Relaxed surfaces of WTa2C3 (P-3m1)

Miller indices refer to the conventional cell with roughly a = 3.1 Å, c = 7.7 Å. A slab's termination, or an adsorbate's site, needn't be the most stable one. Unless it was free, the lattice is the bulk crystal's, which may come from another functional.

A (10-12) slab (15 C, 10 Ta and 5 W atoms), relaxed in r2SCAN with the first 6 atoms held:
30
Lattice="3.132 0 0 0 9.389 0 0 0 23.7924" pbc="T T F"
Ta 1.566 1.573 11.907
C 0 3.149 11.915
W 1.566 4.687 11.896
C 0 6.226 11.878
Ta 1.566 7.802 11.886
C 0 9.382 11.896
C 0 6.296 7.343
C 0 9.332 7.345
C 0 3.129 7.424
Ta 1.566 1.509 7.58
Ta 1.566 4.756 7.601
W 1.566 7.794 7.664
Ta 0 0.004 9.687
C 1.566 1.563 9.689
Ta 0 3.116 9.694
C 1.566 4.7 9.689
W 0 6.236 9.695
C 1.566 7.786 9.675
C 1.566 1.589 14.118
W 0 3.139 14.097
C 1.566 4.675 14.104
Ta 0 6.259 14.098
C 1.566 7.812 14.103
Ta 0 9.371 14.106
W 1.566 1.581 16.129
Ta 1.566 4.619 16.191
Ta 1.566 7.866 16.212
C 0 0.043 16.447
C 0 3.078 16.449
C 0 6.246 16.368

A (10-13) slab (36 C, 24 Ta and 12 W atoms), relaxed in r2SCAN with the first 26 atoms held:
72
Lattice="6.264 0 0 1.566 11.1776 0 0 0 26.0575" pbc="T T F"
W 1.566 7.228 11.169
W 4.698 7.228 11.169
C 3.132 8.74 11.456
C 6.264 8.74 11.456
Ta 1.566 10.283 11.776
Ta 4.698 10.283 11.776
C 1.566 0.652 12.099
C 4.698 0.652 12.099
Ta 3.132 2.199 12.422
Ta 6.264 2.199 12.422
C 1.566 3.742 12.742
C 4.698 3.742 12.742
W 3.132 5.254 13.029
W 6.264 5.254 13.029
C 1.566 6.766 13.315
C 4.698 6.766 13.315
Ta 3.132 8.309 13.635
Ta 6.264 8.309 13.635
C 1.566 9.855 13.959
C 4.698 9.855 13.959
Ta 1.566 0.224 14.282
Ta 4.698 0.224 14.282
C 3.132 1.767 14.602
C 6.264 1.767 14.602
W 1.566 3.279 14.888
W 4.698 3.279 14.888
W 6.267 0.393 7.651
C 1.502 1.63 7.693
C 4.763 1.625 7.696
Ta 3.134 3.01 8.199
Ta 6.27 3.209 8.253
C 1.569 4.657 8.337
C 4.696 4.634 8.354
Ta 3.139 6.128 8.834
C 4.693 7.686 8.777
Ta 6.261 6.192 8.854
C 1.573 7.744 8.903
W 3.237 9.036 9.462
W 6.161 9.054 9.469
C 1.568 10.648 9.454
C 4.694 10.657 9.523
Ta 1.634 0.978 9.892
Ta 4.629 0.969 9.891
C 3.133 2.599 10.252
C 6.264 2.641 10.259
Ta 1.589 4.172 10.612
Ta 4.673 4.161 10.596
C 3.139 5.722 10.872
C 6.257 5.709 10.888
C 3.139 4.798 15.17
C 6.257 4.785 15.185
Ta 1.543 6.336 15.446
Ta 4.723 6.347 15.461
C 3.132 7.866 15.798
C 6.263 7.909 15.806
Ta 1.498 9.53 16.166
Ta 4.768 9.539 16.167
C 6.268 11.028 16.534
W 3.235 1.453 16.589
W 6.159 1.472 16.595
C 3.13 11.037 16.604
C 1.559 2.763 17.154
Ta 3.135 4.315 17.204
Ta 6.257 4.38 17.224
C 4.703 2.822 17.281
C 1.563 5.851 17.72
C 4.7 5.873 17.704
Ta 3.126 7.298 17.804
Ta 6.262 7.498 17.858
C 1.63 8.878 18.364
C 4.634 8.882 18.362
W 3.129 10.114 18.407
